Relaxed structures from a DFT study of interstitial Zn at the Ga core of the 30° Shockley partial in GaAs (F-43m)

They can include metastable forms and reference structures, such as a clean host or a free molecule. Learned potentials proposed many of the starting structures, and made any amorphous part.

The defect in the perfect supercell (As288Ga288Zn), relaxed in r2SCAN:
577
Lattice="20.8284 -19.6372 0 20.8284 19.6372 0 0 0 16.0337" pbc="T T T"
As 20.829 -17.184 0.002
Ga 23.143 -16.366 0.002
As 16.199 -13.907 0.002
As 23.141 -13.912 0.002
Ga 18.513 -13.091 0.002
Ga 25.455 -13.095 0.003
As 11.571 -10.632 0.001
As 18.511 -10.637 0.002
As 25.451 -10.641 0.003
Ga 13.885 -9.816 0.001
Ga 20.824 -9.82 0.003
Ga 27.765 -9.823 0.011
As 13.884 -7.363 0.001
As 20.816 -7.366 0.004
As 27.749 -7.367 0.003
Ga 9.259 -6.544 0
Ga 16.198 -6.545 0.001
Ga 23.125 -6.546 0.01
As 9.259 -4.09 0.001
As 16.199 -4.092 0.001
As 23.137 -4.092 0.004
As 30.089 -4.094 0.011
As 37.033 -4.1 0.018
Ga 4.631 -3.272 0.001
Ga 11.572 -3.273 0.001
Ga 18.513 -3.275 0.002
Ga 25.45 -3.272 0.011
As 4.63 -0.818 0.001
As 11.573 -0.819 0.001
As 18.516 -0.822 0.001
As 25.455 -0.817 0.004
As 32.395 -0.797 0.002
As 39.345 -0.82 0.004
Ga 0.001 -0.001 0.002
Ga 6.944 -0.001 0.001
Ga 13.887 -0.002 0.001
Ga 20.829 -0.001 0.002
Ga 27.768 0.007 0.01
Ga 34.715 0.008 0.009
As 6.944 2.453 0.002
As 13.888 2.451 0.002
As 20.83 2.453 0.001
As 27.77 2.461 0.004
As 34.715 2.462 0.002
Ga 9.259 3.271 0.002
Ga 16.203 3.267 0.002
Ga 23.143 3.273 0.002
Ga 30.08 3.291 0.009
Ga 37.03 3.277 0.003
As 9.26 5.725 0.005
As 16.205 5.719 0.006
As 23.145 5.727 0.001
As 30.083 5.742 0.004
Ga 11.576 6.545 0.007
Ga 18.517 6.543 0.002
Ga 25.458 6.548 0.001
Ga 32.4 6.552 0.002
As 11.582 8.998 0.021
As 18.519 8.997 0.005
As 25.46 9.002 0.001
Ga 13.909 9.8 0.013
Ga 20.832 9.817 0.002
Ga 27.772 9.822 0.001
As 20.838 12.272 0.005
As 27.775 12.276 0
Ga 16.226 13.076 0.01
Ga 23.149 13.092 0.002
As 23.146 15.546 0.002
Ga 18.515 16.361 0.006
Ga 30.063 -6.556 0.064
Ga 32.401 -3.248 0.062
As 13.95 12.229 0.136
Ga 19.673 -16.362 2.006
As 19.671 -13.908 2.006
As 26.611 -13.915 2.007
Ga 15.042 -13.089 2.006
Ga 21.985 -13.092 2.006
As 15.041 -10.635 2.006
As 21.982 -10.638 2.006
As 28.924 -10.647 2.008
Ga 10.414 -9.815 2.005
Ga 17.355 -9.819 2.006
Ga 24.295 -9.82 2.008
Ga 31.227 -9.794 2.012
As 10.415 -7.362 2.005
As 17.351 -7.365 2.006
As 24.289 -7.365 2.008
As 31.259 -7.362 2.015
Ga 12.728 -6.545 2.005
Ga 19.663 -6.547 2.008
Ga 26.603 -6.548 2.013
Zn 33.545 -6.536 2.044
As 5.789 -4.089 2.004
As 12.729 -4.091 2.005
As 19.668 -4.093 2.006
As 26.613 -4.092 2.008
As 33.559 -4.107 2.013
Ga 8.102 -3.272 2.005
Ga 15.043 -3.274 2.005
Ga 21.981 -3.273 2.008
Ga 28.93 -3.274 2.013
Ga 35.842 -3.267 2.009
As 1.159 -0.82 2.006
As 8.102 -0.818 2.005
As 15.044 -0.821 2.005
As 21.985 -0.819 2.006
As 28.929 -0.817 2.007
As 35.878 -0.811 2.007
Ga 3.472 -0.001 2.006
Ga 10.416 0 2.006
Ga 17.359 -0.005 2.005
Ga 24.298 0.002 2.007
Ga 31.241 0.012 2.012
Ga 38.188 0.006 2.006
As 17.361 2.447 2.005
As 3.471 2.453 2.006
As 10.416 2.453 2.006
As 24.3 2.456 2.006
As 31.24 2.466 2.007
As 38.188 2.459 2.006
Ga 5.785 3.269 2.006
Ga 12.731 3.271 2.006
Ga 19.673 3.27 2.005
Ga 26.612 3.278 2.008
Ga 33.556 3.279 2.007
As 12.733 5.723 2.01
As 19.675 5.724 2.005
As 26.614 5.731 2.006
As 33.556 5.732 2.006
Ga 8.096 6.541 2.007
Ga 15.05 6.538 2.013
Ga 21.988 6.545 2.005
Ga 28.926 6.555 2.007
As 15.051 8.985 2.023
As 21.99 8.999 2.005
As 28.928 9.008 2.006
Ga 17.36 9.818 2.009
Ga 24.303 9.82 2.005
As 17.374 12.271 2.022
As 24.308 12.274 2.004
Ga 19.681 13.087 2.012
Ga 26.619 13.094 2.004
As 19.676 15.543 2.008
Ga 21.988 16.363 2.006
As 20.829 -17.184 4.01
Ga 23.142 -16.366 4.01
As 16.199 -13.908 4.01
As 23.141 -13.911 4.01
Ga 18.513 -13.091 4.01
Ga 25.455 -13.093 4.01
As 11.571 -10.633 4.009
As 18.512 -10.637 4.01
As 25.453 -10.639 4.011
Ga 13.884 -9.817 4.009
Ga 20.825 -9.819 4.01
Ga 27.767 -9.819 4.008
As 13.883 -7.363 4.009
As 20.821 -7.365 4.01
As 27.76 -7.365 4.015
Ga 30.081 -6.56 3.982
Ga 9.259 -6.543 4.009
Ga 16.195 -6.546 4.01
Ga 23.133 -6.546 4.01
As 9.258 -4.09 4.009
As 16.198 -4.092 4.01
As 23.14 -4.091 4.01
As 30.093 -4.097 4.008
As 37.026 -4.1 4.002
Ga 4.632 -3.271 4.009
Ga 11.572 -3.273 4.009
Ga 18.512 -3.275 4.01
Ga 25.455 -3.272 4.009
Ga 32.411 -3.264 3.981
As 4.631 -0.817 4.009
As 11.573 -0.819 4.009
As 18.515 -0.822 4.01
As 25.456 -0.817 4.01
As 32.396 -0.808 4.014
As 39.343 -0.821 4.009
Ga -0.001 -0.002 4.01
Ga 6.945 0.001 4.009
Ga 13.887 -0.003 4.01
Ga 20.828 -0.001 4.01
Ga 27.77 0.003 4.009
Ga 34.713 0.004 4.007
As 13.889 2.45 4.009
As 6.945 2.454 4.01
As 20.83 2.453 4.01
As 27.77 2.458 4.01
As 34.714 2.459 4.01
Ga 9.259 3.274 4.01
Ga 16.205 3.261 4.01
Ga 23.143 3.274 4.01
Ga 30.082 3.283 4.01
Ga 37.029 3.276 4.009
As 9.26 5.727 4.01
As 16.209 5.712 4.01
As 23.145 5.728 4.01
As 30.084 5.736 4.01
Ga 18.519 6.542 4.01
Ga 25.457 6.549 4.009
Ga 11.575 6.553 4.009
Ga 32.399 6.55 4.009
As 11.579 9.004 4.004
As 18.522 8.995 4.011
As 25.459 9.003 4.009
Ga 13.896 9.838 4.024
Ga 20.834 9.816 4.01
Ga 27.771 9.825 4.009
As 13.893 12.268 3.994
As 20.847 12.27 4.01
As 27.774 12.278 4.009
Ga 16.187 13.075 4.024
Ga 23.156 13.092 4.009
As 23.148 15.546 4.009
Ga 18.508 16.359 4.008
Ga 19.671 -16.365 6.013
As 19.67 -13.91 6.014
As 26.615 -13.91 6.014
Ga 15.042 -13.089 6.013
Ga 21.984 -13.093 6.014
As 15.041 -10.635 6.013
As 21.982 -10.639 6.014
As 28.931 -10.637 6.012
Ga 10.414 -9.815 6.013
Ga 17.354 -9.819 6.013
Ga 24.295 -9.82 6.013
As 10.415 -7.362 6.013
As 17.351 -7.365 6.013
As 24.288 -7.365 6.015
As 31.25 -7.364 5.997
Ga 33.578 -6.561 5.967
Ga 12.728 -6.544 6.013
Ga 19.663 -6.547 6.012
Ga 26.599 -6.546 6.009
As 5.789 -4.089 6.013
As 12.729 -4.091 6.013
As 19.669 -4.093 6.013
As 26.613 -4.091 6.013
As 33.559 -4.099 5.996
Ga 8.102 -3.272 6.013
Ga 15.042 -3.274 6.014
Ga 21.982 -3.273 6.012
Ga 28.93 -3.273 6
Ga 35.872 -3.278 6.003
As 1.16 -0.818 6.013
As 8.102 -0.818 6.013
As 15.044 -0.821 6.014
As 21.985 -0.819 6.013
As 28.928 -0.816 6.012
As 35.872 -0.82 6.011
Ga 3.474 0.001 6.013
Ga 10.416 -0.001 6.013
Ga 17.359 -0.006 6.014
Ga 24.298 0.001 6.012
Ga 31.238 0.015 6.008
Ga 38.186 -0.001 6.012
As 17.361 2.447 6.015
As 3.473 2.455 6.013
As 10.416 2.452 6.013
As 24.3 2.456 6.013
As 31.239 2.467 6.014
As 38.186 2.455 6.013
Ga 5.787 3.272 6.013
Ga 12.731 3.268 6.013
Ga 19.673 3.27 6.014
Ga 26.612 3.277 6.012
Ga 33.556 3.278 6.012
As 12.733 5.721 6.011
As 19.676 5.723 6.014
As 26.614 5.731 6.013
As 33.556 5.732 6.013
Ga 8.102 6.546 6.013
Ga 15.053 6.525 6.014
Ga 21.989 6.544 6.015
Ga 28.926 6.555 6.011
As 15.06 8.971 6.006
As 21.992 8.998 6.014
As 28.928 9.007 6.012
Ga 10.42 9.819 6.004
Ga 17.366 9.812 6.016
Ga 24.304 9.82 6.014
As 17.391 12.267 6.006
As 24.309 12.274 6.014
Ga 19.695 13.089 6.013
Ga 26.62 13.095 6.014
As 19.679 15.545 6.009
Ga 21.99 16.365 6.012
As 13.949 12.228 7.933
As 20.83 -17.182 8.017
Ga 23.144 -16.365 8.017
As 16.199 -13.908 8.017
As 23.142 -13.911 8.018
Ga 18.513 -13.092 8.018
Ga 25.457 -13.094 8.017
As 11.571 -10.632 8.017
As 18.511 -10.638 8.018
As 25.454 -10.639 8.017
Ga 13.885 -9.816 8.017
Ga 20.824 -9.82 8.017
Ga 27.769 -9.823 8.013
As 13.884 -7.363 8.017
As 20.816 -7.366 8.016
As 27.761 -7.366 8.012
Ga 9.26 -6.543 8.018
Ga 16.197 -6.546 8.018
Ga 23.124 -6.546 8.012
Ga 30.075 -6.547 7.981
As 9.259 -4.09 8.018
As 16.199 -4.092 8.018
As 23.137 -4.091 8.016
As 30.084 -4.09 8.011
As 37.04 -4.094 8.008
Ga 4.632 -3.271 8.017
Ga 11.572 -3.273 8.018
Ga 18.513 -3.276 8.018
Ga 25.45 -3.271 8.011
Ga 32.396 -3.261 7.98
As 4.631 -0.817 8.018
As 11.573 -0.819 8.018
As 18.516 -0.823 8.018
As 25.455 -0.816 8.017
As 32.399 -0.807 8.011
As 39.346 -0.818 8.016
Ga 0.003 0 8.017
Ga 6.945 -0.001 8.017
Ga 13.887 -0.003 8.018
Ga 20.829 -0.002 8.018
Ga 27.767 0.007 8.01
Ga 34.717 0.004 8.012
As 6.944 2.453 8.018
As 13.888 2.451 8.018
As 20.831 2.452 8.018
As 27.77 2.461 8.016
As 34.715 2.458 8.016
Ga 9.259 3.27 8.017
Ga 16.205 3.262 8.019
Ga 23.144 3.273 8.018
Ga 30.08 3.291 8.011
Ga 37.03 3.275 8.017
As 9.259 5.724 8.017
As 16.208 5.713 8.02
As 23.146 5.726 8.018
As 30.083 5.742 8.015
Ga 11.577 6.535 8.015
Ga 18.52 6.539 8.019
Ga 25.458 6.548 8.018
Ga 32.4 6.552 8.017
As 11.578 8.99 8.009
As 18.524 8.993 8.019
As 25.46 9.002 8.018
Ga 13.905 9.774 8.005
Ga 20.837 9.816 8.019
Ga 27.773 9.823 8.017
As 20.845 12.271 8.019
As 27.775 12.276 8.017
Ga 16.248 13.088 8.004
Ga 23.155 13.092 8.019
As 23.148 15.547 8.017
Ga 18.526 16.363 8.014
Ga 33.64 -6.604 9.895
Ga 19.674 -16.363 10.021
As 19.671 -13.909 10.022
As 26.612 -13.915 10.022
Ga 15.044 -13.088 10.021
Ga 21.984 -13.094 10.021
As 15.042 -10.634 10.022
As 21.981 -10.639 10.021
As 28.921 -10.647 10.021
Ga 10.415 -9.815 10.022
Ga 17.355 -9.818 10.022
Ga 24.294 -9.824 10.019
As 10.415 -7.362 10.022
As 17.352 -7.364 10.022
As 24.276 -7.368 10.015
As 31.223 -7.393 9.99
Ga 12.728 -6.545 10.022
Ga 19.664 -6.546 10.022
Ga 26.58 -6.544 9.996
As 5.789 -4.089 10.022
As 12.729 -4.091 10.022
As 19.67 -4.093 10.022
As 26.603 -4.09 10.019
As 33.578 -4.062 9.988
Ga 8.102 -3.272 10.022
Ga 15.043 -3.274 10.022
Ga 21.983 -3.273 10.021
Ga 28.911 -3.259 9.999
Ga 35.906 -3.261 10.015
As 1.159 -0.819 10.022
As 8.101 -0.818 10.022
As 15.044 -0.821 10.022
As 21.985 -0.819 10.022
As 28.924 -0.807 10.018
As 35.878 -0.808 10.02
Ga 3.473 -0.001 10.022
Ga 10.416 -0.001 10.022
Ga 17.359 -0.006 10.022
Ga 24.298 0.001 10.021
Ga 31.229 0.033 9.995
Ga 38.195 0.005 10.022
As 17.362 2.446 10.023
As 3.472 2.453 10.022
As 10.416 2.452 10.022
As 24.3 2.455 10.022
As 31.238 2.48 10.014
As 38.188 2.459 10.022
Ga 5.786 3.269 10.022
Ga 12.731 3.267 10.023
Ga 19.674 3.268 10.022
Ga 26.613 3.276 10.021
Ga 33.56 3.281 10.018
As 12.732 5.721 10.023
As 19.677 5.722 10.023
As 26.615 5.73 10.022
As 33.557 5.734 10.021
Ga 8.099 6.535 10.023
Ga 15.051 6.529 10.022
Ga 21.99 6.544 10.023
Ga 28.927 6.554 10.021
As 15.056 8.983 10.02
As 21.993 8.998 10.023
As 28.929 9.006 10.022
Ga 10.416 9.781 10.016
Ga 17.37 9.81 10.023
Ga 24.305 9.819 10.022
As 17.378 12.267 10.019
As 24.309 12.273 10.022
Ga 19.69 13.09 10.021
Ga 26.62 13.094 10.022
As 19.678 15.545 10.022
Ga 21.992 16.364 10.022
As 20.828 -17.185 12.027
Ga 23.141 -16.37 12.027
As 16.203 -13.9 12.026
As 23.136 -13.917 12.027
Ga 18.517 -13.088 12.026
Ga 25.45 -13.106 12.028
As 25.439 -10.653 12.027
As 11.571 -10.633 12.026
As 18.513 -10.634 12.026
Ga 27.754 -9.861 12.03
Ga 13.885 -9.816 12.026
Ga 20.826 -9.819 12.026
As 13.884 -7.363 12.026
As 20.82 -7.365 12.025
As 27.655 -7.406 12.029
Ga 29.935 -6.604 12.035
Ga 9.259 -6.544 12.026
Ga 16.197 -6.546 12.026
Ga 23.131 -6.545 12.025
As 9.259 -4.09 12.026
As 16.199 -4.092 12.026
As 23.139 -4.091 12.027
As 30.046 -4.062 12.031
As 37.037 -4.091 12.029
Ga 4.632 -3.272 12.026
Ga 11.572 -3.273 12.026
Ga 18.513 -3.275 12.027
Ga 25.451 -3.271 12.028
Ga 32.404 -3.11 12.032
As 4.63 -0.818 12.026
As 11.572 -0.819 12.026
As 18.516 -0.822 12.027
As 25.456 -0.817 12.027
As 39.345 -0.819 12.028
As 32.4 -0.693 12.028
Ga 0.003 -0.001 12.027
Ga 6.944 -0.001 12.026
Ga 13.887 -0.003 12.027
Ga 20.829 -0.002 12.027
Ga 27.768 0.006 12.028
Ga 34.747 0.031 12.029
As 6.944 2.453 12.027
As 13.888 2.45 12.027
As 20.831 2.452 12.027
As 27.77 2.46 12.026
As 34.723 2.478 12.027
Ga 9.259 3.269 12.027
Ga 16.204 3.263 12.026
Ga 23.144 3.272 12.027
Ga 30.081 3.286 12.025
Ga 37.038 3.286 12.027
As 9.258 5.723 12.028
As 16.207 5.715 12.027
As 23.146 5.726 12.027
As 30.084 5.738 12.025
Ga 11.575 6.534 12.029
Ga 18.52 6.54 12.027
Ga 25.458 6.548 12.027
Ga 32.4 6.551 12.026
As 11.574 8.99 12.03
As 18.524 8.994 12.028
As 25.46 9.002 12.027
Ga 13.901 9.775 12.031
Ga 20.836 9.816 12.027
Ga 27.773 9.823 12.026
As 13.933 12.239 12.031
As 20.842 12.271 12.026
As 27.775 12.276 12.026
Ga 16.245 13.091 12.03
Ga 23.153 13.092 12.025
As 23.147 15.546 12.027
Ga 18.525 16.364 12.028
Ga 32.423 -5.745 12.066
Ga 19.673 -16.364 14.031
As 19.67 -13.91 14.031
As 26.612 -13.915 14.032
Ga 15.044 -13.087 14.031
Ga 21.983 -13.094 14.032
As 15.042 -10.634 14.031
As 21.979 -10.64 14.031
As 28.923 -10.645 14.037
Ga 10.415 -9.816 14.03
Ga 17.356 -9.818 14.031
Ga 24.292 -9.825 14.035
As 10.416 -7.362 14.03
As 17.353 -7.364 14.031
As 24.269 -7.369 14.037
Ga 12.729 -6.545 14.03
Ga 19.666 -6.546 14.031
As 5.788 -4.09 14.03
As 12.729 -4.091 14.03
As 19.67 -4.093 14.031
As 26.602 -4.091 14.036
Ga 8.102 -3.272 14.03
Ga 15.043 -3.274 14.031
Ga 21.983 -3.273 14.033
Ga 35.904 -3.265 14.046
As 1.16 -0.819 14.031
As 8.101 -0.819 14.031
As 15.044 -0.821 14.031
As 21.986 -0.819 14.031
As 28.924 -0.807 14.035
As 35.876 -0.811 14.036
Ga 3.473 -0.001 14.031
Ga 10.415 -0.002 14.031
Ga 17.358 -0.004 14.031
Ga 24.299 0.001 14.033
Ga 38.193 0.004 14.034
As 17.36 2.449 14.032
As 3.471 2.453 14.031
As 10.416 2.452 14.032
As 24.301 2.455 14.031
As 31.236 2.486 14.036
As 38.188 2.458 14.032
Ga 5.786 3.269 14.032
Ga 12.73 3.269 14.032
Ga 19.673 3.27 14.031
Ga 26.613 3.276 14.032
Ga 33.559 3.283 14.034
As 12.732 5.722 14.035
As 19.675 5.724 14.032
As 26.615 5.73 14.031
As 33.557 5.736 14.031
Ga 8.099 6.536 14.034
Ga 15.051 6.529 14.032
Ga 21.988 6.545 14.031
Ga 28.927 6.553 14.031
As 15.056 8.979 14.039
As 21.99 8.999 14.032
As 28.929 9.005 14.03
Ga 10.418 9.784 14.047
Ga 17.367 9.812 14.031
Ga 24.303 9.819 14.03
As 17.383 12.268 14.037
As 24.306 12.274 14.031
Ga 19.69 13.09 14.031
Ga 26.618 13.094 14.03
As 19.677 15.545 14.034
Ga 21.989 16.364 14.031
As 31.227 -7.39 14.081
Ga 26.57 -6.544 14.059
As 33.575 -4.066 14.079
Ga 28.911 -3.26 14.065
Ga 31.226 0.042 14.059
Ga 33.67 -6.625 14.206
